Relaxed structures: amorphous Ge34Ga24Se22Te20

A learned potential made each cell by melting and quenching, and DFT then relaxed it at 0 K.

A cell of the glass, with its volume free (24 Ga, 34 Ge, 22 Se and 20 Te atoms), relaxed in r2SCAN+rVV10:
100
Lattice="13.9154 0 0 0 13.9154 0 0 0 13.9154" pbc="T T T"
Ge 9.907 1.403 0.013
Ge 11.364 6.936 0.036
Se 13.7 2.848 0.152
Te 2.967 11.52 0.459
Ga 4.931 3.486 0.619
Ge 7.529 11.664 0.615
Ga 1.144 0.13 0.743
Ge 5.253 12.698 0.689
Te 10.589 4.639 0.851
Te 4.951 8.259 1.529
Te 10.941 8.92 1.809
Se 3.587 2.028 1.944
Ge 8.335 8.172 1.861
Se 12.428 12.146 1.899
Ga 8.554 5.718 2.06
Se 6.401 4.498 2.232
Ge 5.253 0.418 2.503
Ge 9.976 1.326 2.5
Se 1.113 8.85 2.55
Ga 3.312 10.011 2.595
Ge 8.19 12.295 2.901
Ge 7.601 0.832 3.175
Ga 5.11 6.362 3.247
Ge 10.569 12.916 3.2
Se 2.907 5.221 3.452
Te 0.401 0.698 4.02
Ga 1.266 6.915 4.049
Ge 11.115 2.875 4.106
Ge 13.597 3.347 4.122
Te 12.638 6.245 4.071
Ga 7.709 8.759 4.147
Ga 11.859 8.829 4.392
Te 9.065 4.554 4.511
Ga 0.184 9.82 4.726
Se 7.11 11.042 4.654
Ge 3.537 11.284 4.692
Ge 4.314 13.642 4.713
Se 6.382 7.022 5.138
Ga 6.623 1.246 5.39
Ga 3.237 3.642 5.381
Ge 2.508 1.291 5.458
Ge 10.903 12.738 5.654
Se 5.656 3.504 5.756
Ge 1.408 11.597 5.885
Te 9.715 8.621 5.955
Ga 13.361 13.062 6.017
Se 1.54 8.098 6.146
Te 10.374 1.421 6.251
Ga 9.957 6.036 6.527
Ge 4.846 10.312 6.645
Ge 13.874 3.629 6.711
Ge 12.398 5.623 6.667
Ge 5.318 12.802 6.925
Ge 8.909 11.64 7.003
Se 2.619 5.125 7.23
Te 7.526 0.1 7.562
Ge 13.581 7.632 7.635
Ga 5.469 5.118 7.777
Ge 4.792 7.721 7.822
Ge 2.115 1.093 7.932
Te 12.659 10.117 7.88
Ge 12.211 2.328 8.048
Te 8.345 4.95 8.285
Te 2.541 10.842 8.265
Te 13.646 0.111 8.471
Ga 3.718 13.301 8.671
Ga 2.494 3.321 8.801
Se 6.588 8.902 9.338
Se 10.139 12.414 9.391
Te 4.976 3.243 9.765
Ga 7.845 6.934 9.849
Ge 3.375 7.353 9.906
Ga 11.076 10.279 9.939
Te 0.683 7.564 10.081
Se 10.09 7.975 10.214
Se 8.972 1.938 10.428
Ge 11.423 2.478 10.492
Se 0.695 3.492 10.521
Te 5.771 12.785 10.682
Se 11.159 4.879 10.77
Ga 8.554 13.43 10.992
Ga 4.407 5.439 11.09
Ga 13.409 5.501 11.345
Te 3.507 9.173 11.807
Se 6.68 6.225 11.921
Ga 6.024 8.647 11.856
Se 2.669 0.72 12.082
Se 11.954 9.999 12.232
Te 13.36 13.225 12.193
Ga 1.756 2.911 12.637
Ge 10.017 8.558 12.584
Ge 4.956 0.302 12.7
Ge 8.719 3.282 12.664
Ge 12.156 1.542 12.776
Se 6.291 2.295 12.968
Ge 9.198 13.019 13.317
Te 3.149 5.034 13.412
Se 13.659 6.674 13.47
Ge 7.746 9.329 13.621
Ga 11.451 12.068 13.568

A cell of the glass, with its volume free (24 Ga, 34 Ge, 22 Se and 20 Te atoms), relaxed in r2SCAN+rVV10:
100
Lattice="13.9289 0 0 0 13.9289 0 0 0 13.9289" pbc="T T T"
Se 3.129 12.885 0.042
Ge 0.666 5.748 0.47
Ge 8.345 1.577 0.559
Ga 1.086 3.321 0.566
Ga 6.765 7.8 0.717
Se 13.685 13.341 0.706
Se 8.752 6.172 0.971
Ge 4.758 6.524 1.148
Te 3.65 2.407 1.209
Ge 12.903 10.535 1.155
Ge 7.718 3.902 1.325
Se 11.89 8.194 1.429
Te 10.454 11.562 1.699
Ge 2.953 10 1.78
Ge 4.698 11.937 1.807
Ge 5.3 4.29 1.982
Ge 11.427 3.257 2.13
Te 7.242 9.735 2.349
Ga 13.705 6.789 2.512
Ge 13.808 2.454 2.566
Ga 8.654 0.804 2.941
Se 3.58 7.753 2.905
Ge 0.737 10.366 2.886
Ge 13.364 0.074 3.029
Ge 10.276 7.571 3.198
Ge 10.842 13.594 3.416
Te 11.785 5.362 3.714
Te 8.606 3.36 3.806
Te 3.441 13.358 3.781
Se 6.806 13.468 3.81
Ga 5.683 8.488 3.987
Ge 1.054 12.458 4.113
Te 1.419 3.664 4.29
Ge 0.51 8.391 4.25
Ge 5.999 4.189 4.448
Te 7.157 6.495 4.725
Ge 10.389 12.279 5.464
Se 12.134 1.614 5.695
Se 4.654 9.874 5.698
Ga 2.49 8.505 5.774
Ge 12.55 8.833 5.829
Te 8.773 10.088 5.86
Ga 6.65 0.385 6.016
Ge 10.312 7.689 6.025
Ga 13.912 3.111 6.365
Ge 6.519 2.839 6.486
Ge 12.285 11.187 6.54
Ge 0.612 12.128 6.514
Te 3 6.073 6.705
Te 4.437 13.613 7.235
Te 9.001 13.673 7.273
Ga 10.552 1.864 7.415
Se 12.844 4.927 7.438
Te 8.832 3.925 7.542
Ge 1.599 10.009 7.467
Ge 13.758 8.489 7.953
Ge 0.814 6.286 8.068
Ga 5.248 9.402 8.06
Se 1.43 2.208 8.233
Ga 0.889 13.827 8.185
Te 6.371 6.992 8.437
Se 5.207 3.38 8.5
Ge 8.939 10.362 8.507
Se 10.582 7.003 8.663
Ge 11.317 10.99 8.782
Te 6.621 11.393 9.168
Ga 8.592 8.109 9.292
Ga 5.038 1.015 9.361
Te 3.099 9.478 9.515
Ga 12.084 8.785 9.618
Ga 7.36 3.265 9.695
Te 11.502 1.716 9.862
Ge 12.095 12.98 10.028
Ga 0.089 3.084 10.193
Se 7.362 0.898 10.382
Ge 0.835 5.454 10.363
Se 0.518 12.925 10.363
Se 3.293 0.99 10.954
Ga 5.486 6.818 10.956
Te 3.355 5.194 11.344
Se 11.272 4.99 11.732
Se 8.79 8.401 11.733
Ge 3.303 11.649 11.716
Ga 5.788 11.01 11.802
Te 7.079 4.656 11.894
Se 12.311 8.49 11.998
Se 11.215 11.909 12.004
Ga 13.44 6.326 12.29
Ge 6.402 8.629 12.36
Se 0.021 2.169 12.55
Ga 9.254 6.104 12.473
Ge 13.569 10.609 12.576
Ge 6.776 0.562 12.831
Ga 4.36 0.831 13.066
Se 10.314 1.437 13.111
Se 7.481 12.268 13.083
Te 2.498 9.246 13.17
Ga 11.941 3.436 13.6
Ga 2.827 6.512 13.593
Ga 11.416 13.357 13.908

A cell of the glass, with its volume free (24 Ga, 34 Ge, 22 Se and 20 Te atoms), relaxed in r2SCAN+rVV10:
100
Lattice="13.9522 0 0 0 13.9522 0 0 0 13.9522" pbc="T T T"
Se 11.498 1.15 0.255
Se 11.181 4.7 0.314
Ga 0.731 8.399 0.319
Se 0.846 13.076 0.345
Te 8.647 7.775 0.653
Te 7.895 13.63 0.869
Se 0.859 3.085 1.382
Ga 3.811 10.888 1.468
Ge 2.864 8.579 1.574
Te 12.445 8.905 1.626
Ga 10.821 6.728 1.758
Te 3.997 0.837 2.069
Ge 6.648 4.627 2.15
Te 6.388 10.755 2.508
Te 4.045 4.725 2.721
Ge 0.416 13.428 2.735
Ge 7.654 6.788 2.812
Te 11.957 12.268 2.999
Ge 2.801 12.546 3.017
Ge 7.898 0.423 3.37
Ga 0.07 1.856 3.361
Ga 3.745 7.35 3.576
Se 13.844 5.688 3.69
Ge 5.968 8.422 3.725
Ge 7.105 2.786 3.82
Te 11.465 2.554 3.894
Ga 13.544 8.102 3.874
Ga 10.287 0.158 4.036
Ge 9.689 6.078 4.023
Ga 4.743 2.552 4.29
Ge 6.338 12.613 4.477
Te 1.493 9.721 4.593
Se 9.508 10.474 4.77
Ge 3.938 12.747 5.182
Ge 1.3 2.403 5.359
Ge 11.997 5.599 5.479
Ga 9.731 8.092 5.473
Ga 1.444 4.914 5.562
Ge 3.377 1.162 5.676
Te 8.395 4.117 5.711
Ga 11.682 11.701 5.737
Ge 3.141 6.711 5.893
Se 12.155 8.088 5.912
Se 6.217 9.107 6.107
Ge 7.607 11.176 6.101
Se 10.418 13.749 6.52
Ge 11.77 1.896 6.586
Ge 13.774 10.555 6.672
Se 4.604 4.953 6.949
Ga 3.268 11.288 7.06
Ge 8.028 7.625 7.31
Ge 3.046 8.766 7.389
Ge 0.124 2.007 7.531
Te 13.655 4.744 7.581
Se 7.229 1.055 7.667
Ga 6.917 5.409 7.695
Se 1.129 12.288 7.668
Se 0.696 8.417 7.988
Te 3.156 1.123 8.242
Se 10.445 6.455 8.396
Ga 7.694 11.217 8.579
Ge 10.769 2.741 8.704
Ge 2.901 4.136 8.763
Se 11.596 10.344 8.854
Ga 5.443 0.2 8.984
Te 5.104 11.59 9.083
Ge 8.423 2.215 9.396
Se 8 8.899 9.45
Ga 10.442 8.465 9.746
Te 4.425 8.142 9.767
Ge 6.97 4.154 9.907
Ge 11.058 4.854 10.056
Ge 2.666 6.272 10.193
Ge 0.734 7.746 10.271
Ga 12.201 1.603 10.37
Ge 4.638 3.369 10.532
Se 13.137 13.338 10.701
Ga 11.328 11.685 10.799
Te 8.677 12.208 10.819
Ge 12.833 6.398 11.194
Ge 8.437 0.831 11.396
Te 4.624 0.853 11.438
Te 0.305 2.935 11.423
Te 1.017 9.809 11.926
Se 11.081 7.858 11.974
Ga 3.68 9.504 12.006
Ge 10.479 1.854 12.103
Se 7.665 5.259 12.079
Ga 9.947 4.276 12.211
Ga 2.756 6.169 12.583
Te 4.67 11.624 13.04
Ga 6.785 1.307 13.099
Te 3.998 3.891 13.11
Se 11.421 11.245 13.143
Ga 12.677 13.24 13.129
Se 0.384 6.136 13.368
Ga 13.01 3.07 13.741
Ge 6.578 3.742 13.727
Se 4.279 7.723 13.666
Ge 2.165 1.378 13.913

A cell of the glass, with its volume free (24 Ga, 34 Ge, 22 Se and 20 Te atoms), relaxed in r2SCAN+rVV10:
100
Lattice="13.9619 0 0 0 13.9619 0 0 0 13.9619" pbc="T T T"
Ga 6.76 8.208 0.084
Ge 3.703 2.026 0.24
Ga 11.377 3.623 0.167
Te 7.554 1.168 0.324
Ga 1.261 1.609 0.366
Te 4.35 8.215 1.15
Se 0.736 9.383 1.155
Ga 1.305 11.719 1.174
Te 3.797 12.317 1.166
Te 11.367 1.174 1.34
Se 8.779 8.141 1.426
Ga 4.472 5.525 1.524
Ge 12.553 6.647 1.51
Se 0.754 5.52 1.608
Se 6.933 4.744 1.691
Ge 10.957 4.959 2.152
Te 7.791 12.13 2.2
Ga 8.794 5.977 2.631
Ge 4.284 2.398 2.65
Se 0.716 1.096 2.83
Ga 6.54 1.509 2.817
Ga 13.024 8.604 2.844
Ge 13.843 12.749 2.884
Ga 8.95 9.936 3.142
Ga 9.667 13.822 3.059
Se 3.762 4.536 3.589
Ge 2.96 0.621 3.828
Se 12.045 3.811 3.907
Ge 11.303 10.02 3.894
Ge 3.748 12.093 3.896
Ge 11.553 12.477 3.914
Ge 6.004 13.249 3.882
Te 8.661 1.91 4.361
Te 0.413 7.104 4.857
Te 7.228 9.716 5.152
Te 0.665 11.296 5.171
Te 8.418 5.691 5.309
Te 4.228 7.69 5.3
Ge 9.102 11.774 5.598
Ga 10.947 4.748 5.788
Ga 2.047 9.004 5.779
Te 11.819 0.124 5.945
Ge 11.108 8.869 6.065
Ge 7.157 13.176 6.079
Te 1.814 1.672 6.17
Ge 12.28 6.776 6.42
Ge 8.794 8.059 6.494
Ga 0.289 13.508 6.631
Se 5.454 2.394 7.288
Se 3.736 12.52 7.39
Ge 7.623 1.166 7.541
Se 11.246 3.218 7.573
Ga 4.516 7.836 7.912
Se 11.725 10.377 7.867
Ge 9.349 11.036 7.926
Ge 6.025 11.868 7.935
Ga 3.57 0.99 8.019
Te 2.016 9.064 8.451
Ga 9.162 2.971 8.645
Se 7.839 4.992 8.73
Ge 8.234 9.006 8.723
Se 2.142 4.949 8.814
Ge 5.844 9.581 8.997
Se 0.304 12.75 8.996
Te 12.475 6.549 9.099
Ge 4.355 5.729 9.306
Ga 2.443 11.606 9.276
Ge 5.876 3.779 9.401
Se 11.009 13.766 9.388
Ga 1.092 6.806 9.807
Te 6.765 13.646 9.814
Ga 11.855 8.997 9.888
Ga 9.107 12.454 9.851
Se 3.08 1.486 10.31
Ga 0.899 0.597 10.509
Te 13.073 2.519 10.8
Se 9.55 8.574 10.787
Ge 8.94 2.451 11.071
Ga 4.857 9.919 11.249
Se 13.147 10.41 11.246
Ge 10.923 1.002 11.383
Se 3.395 11.832 11.379
Ge 6.467 2.592 11.78
Ge 4.613 5.981 11.809
Ge 9.138 10.88 11.786
Ge 1.359 7.406 12.137
Se 6.963 6.589 12.213
Se 9.796 4.366 12.403
Ge 3.674 8.093 12.465
Ge 5.302 0.554 12.873
Ga 13.555 8.784 12.949
Te 6.771 10.672 12.98
Te 0.392 13.292 13.005
Ge 1.34 5.224 13.246
Ge 13.715 3.357 13.325
Ga 7.458 4.32 13.305
Se 11.768 7.256 13.304
Ge 11.669 13.549 13.275
Ge 3.657 4.401 13.469
Te 10.633 11.247 13.937

A cell of the glass, with its volume free (24 Ga, 34 Ge, 22 Se and 20 Te atoms), relaxed in r2SCAN+rVV10:
100
Lattice="13.8677 0 0 0 13.8677 0 0 0 13.8677" pbc="T T T"
Ge 2.294 8.666 0.066
Se 4.254 11.998 0.462
Ga 12.141 7.835 0.595
Ge 5.79 3.882 0.711
Ge 4.229 0.455 1.184
Ga 6.181 10.69 1.16
Ge 1.403 10.665 1.338
Se 10.711 12.104 1.305
Se 0.5 0.374 1.418
Ge 10.111 0.611 1.407
Ga 3.619 4.612 1.395
Ge 6.339 1.637 1.505
Ge 3.36 7.071 1.594
Te 9.311 8.365 2.041
Ge 5.252 8.632 2.118
Ga 12.32 1.049 2.333
Se 9.59 4.339 2.279
Te 12.948 9.917 2.335
Ga 7.143 5.008 2.383
Se 12.895 6.146 2.362
Ga 9.295 10.892 2.98
Se 7.127 11.799 3.043
Ge 7.075 7.342 3.077
Ga 10.643 6.359 3.223
Se 2.359 3.905 3.528
Ge 3.335 13.773 3.534
Ge 2.493 11.403 3.624
Se 12.709 3.05 3.676
Ge 2.305 7.603 3.775
Ga 13.764 7.927 3.887
Te 9.079 0.894 3.989
Ge 6.375 1.512 4.016
Ge 3.943 9.416 4.068
Ga 10.333 3.211 4.326
Se 13.004 13.356 4.343
Se 6.722 3.886 4.574
Ge 2.229 1.786 4.824
Ge 2.729 5.631 5.247
Ge 13.66 1.585 5.406
Te 4.862 12.72 5.443
Ge 6.576 7.219 5.476
Te 10.002 10.877 5.534
Ge 10.604 6.379 5.664
Se 1.31 10.9 5.7
Ga 5.218 5.176 6.048
Ge 12.73 7.643 6.149
Ge 5.14 9.063 6.217
Te 0.244 5.335 6.323
Ge 12.607 11.897 6.343
Ga 9.479 13.358 6.256
Se 10.276 4.138 6.499
Se 8.686 7.541 6.708
Te 3.656 2.171 6.967
Ge 2.701 12.698 7.033
Se 11.338 0.039 7.663
Ge 12.705 2.174 7.751
Te 3.255 7.729 7.793
Ga 6.265 10.075 8.109
Te 7.536 13.733 8.064
Se 6.044 4.663 8.321
Ga 12.125 8.853 8.332
Se 4.203 11.511 8.824
Ge 8.334 6.235 8.936
Se 0.432 0.56 9.034
Ga 2.114 2.311 9.111
Ge 8 11.337 9.237
Te 0.291 10.502 9.278
Ga 5.011 6.538 9.405
Ge 10.613 10.935 9.428
Ga 2.798 9.679 9.543
Te 11.444 6.613 9.584
Te 1.12 4.659 9.692
Se 6.767 8.186 9.734
Te 9.37 3.185 10.012
Ge 9.028 0.634 10.2
Ge 12.18 3.426 10.459
Ge 10.945 13.065 10.889
Te 4.085 1.917 10.959
Ga 12.756 0.975 11.065
Ga 6.59 11.892 11.304
Ga 2.818 4.252 11.553
Se 4.436 6.034 11.747
Se 10.956 9.755 11.694
Ga 13.372 9.942 11.712
Ge 4.083 12.176 11.672
Se 7.332 0.384 11.908
Te 4.009 9.416 11.905
Ge 6.231 4.16 12.076
Ge 10.827 6.707 12.374
Te 0.378 7.589 12.535
Ga 9.249 3.637 12.727
Te 8.141 6.103 12.766
Ga 9.882 11.837 12.83
Ge 0.508 0.245 12.882
Te 7.771 10.212 12.997
Se 0.772 11.621 12.963
Te 11.84 4.14 13.085
Ga 2.71 1.274 13.214
Ga 8.255 1.63 13.844
Te 1.596 3.715 13.797

A cell of the glass, with its volume free (24 Ga, 34 Ge, 22 Se and 20 Te atoms), relaxed in r2SCAN+rVV10:
100
Lattice="13.8407 0 0 0 13.8407 0 0 0 13.8407" pbc="T T T"
Se 13.604 5.645 0.081
Te 1.312 1.697 0.245
Te 3.01 7.976 0.24
Ge 2.835 11.951 0.27
Ge 3.767 0.483 0.405
Se 7.018 7.629 0.535
Ge 12.363 10.876 0.496
Ga 1.723 4.318 0.561
Ga 6.689 10.048 0.614
Ga 0.25 8.08 0.735
Ga 5.673 3.784 0.812
Se 7.314 0.461 0.987
Ga 9.464 7.9 0.953
Ge 4.27 10.166 1.089
Te 11.311 0.513 1.503
Te 0.667 11.996 1.608
Ga 10.963 3.86 1.894
Ge 5.357 1.592 2.087
Se 10.918 6.25 2.188
Ga 6.329 5.954 2.32
Te 8.224 11.394 2.336
Ga 8.951 0.764 2.85
Ge 11.727 10.253 2.889
Ge 13.738 0.96 2.972
Te 2.493 4.855 3.03
Ge 9.523 9.208 3.084
Se 8.914 3.229 3.21
Ge 13.64 8.704 3.152
Ge 3.63 9.387 3.308
Ge 12.734 3.164 3.422
Ge 4.16 6.957 3.428
Ge 5.717 11.948 3.437
Te 2.761 0.333 4.005
Ge 1.536 9.977 4.379
Ge 0.225 4.894 4.456
Ga 10.452 6.204 4.629
Se 5.547 9.799 4.686
Ge 10.793 2.421 4.829
Te 7.784 6.394 4.781
Ge 12.845 7.05 4.807
Ge 11.784 11.455 5.075
Ge 13.052 13.524 5.083
Te 5.554 3.449 5.227
Ge 8.281 9.116 5.315
Ge 1.368 12.309 5.33
Ge 8.911 0.521 5.358
Ge 4.458 1.104 5.79
Te 6.301 13.139 5.791
Se 3.849 6.913 5.941
Se 9.625 12.031 5.958
Ga 2.007 8.586 6.327
Se 1.207 3.868 6.399
Se 10.455 4.33 6.378
Ga 3.495 4.593 6.543
Ga 12.357 9.825 6.889
Ge 7.751 2.951 7.038
Se 13.663 7.652 7.036
Te 13.102 0.975 7.497
Te 10.096 8.53 7.486
Ga 1.911 11.892 7.682
Ge 12.335 3.692 8.068
Ga 4.218 1.476 8.186
Ge 5.319 8.594 8.348
Se 3.011 9.743 8.268
Se 6.736 10.734 8.391
Te 7.512 5.444 8.691
Se 6.574 1.394 8.873
Te 13.509 10.912 9.032
Te 3.684 3.928 9.134
Ga 9.052 10.226 9.167
Se 2.611 13.726 9.181
Te 9.549 12.853 9.427
Ga 12.197 13.171 9.356
Te 10.303 2.588 9.649
Ga 6.242 3.572 10.066
Ga 9.642 5.075 10.221
Se 1.555 7.199 10.29
Te 11.574 6.853 10.38
Ge 5.822 10.999 10.628
Se 0.167 3.556 10.756
Ga 3.945 12.562 10.826
Se 5.147 8.681 10.97
Se 8.862 9.215 11.362
Ga 13.782 5.874 11.494
Se 12.919 0.037 11.598
Ge 2.504 2.397 11.609
Ga 2.741 8.771 11.611
Ga 12.079 2.371 11.692
Se 2.13 11.269 11.86
Se 4.817 0.613 12.06
Ge 9.125 13.002 12.081
Ge 7.584 11.051 12.34
Ge 6.934 3.391 12.474
Te 8.918 5.085 12.7
Ge 13.174 9.337 12.659
Te 3.73 4.652 12.811
Ga 10.922 8.32 12.764
Ge 8.474 1.483 12.868
Ga 11.307 12.737 13.197
Ge 10.56 2.758 13.608
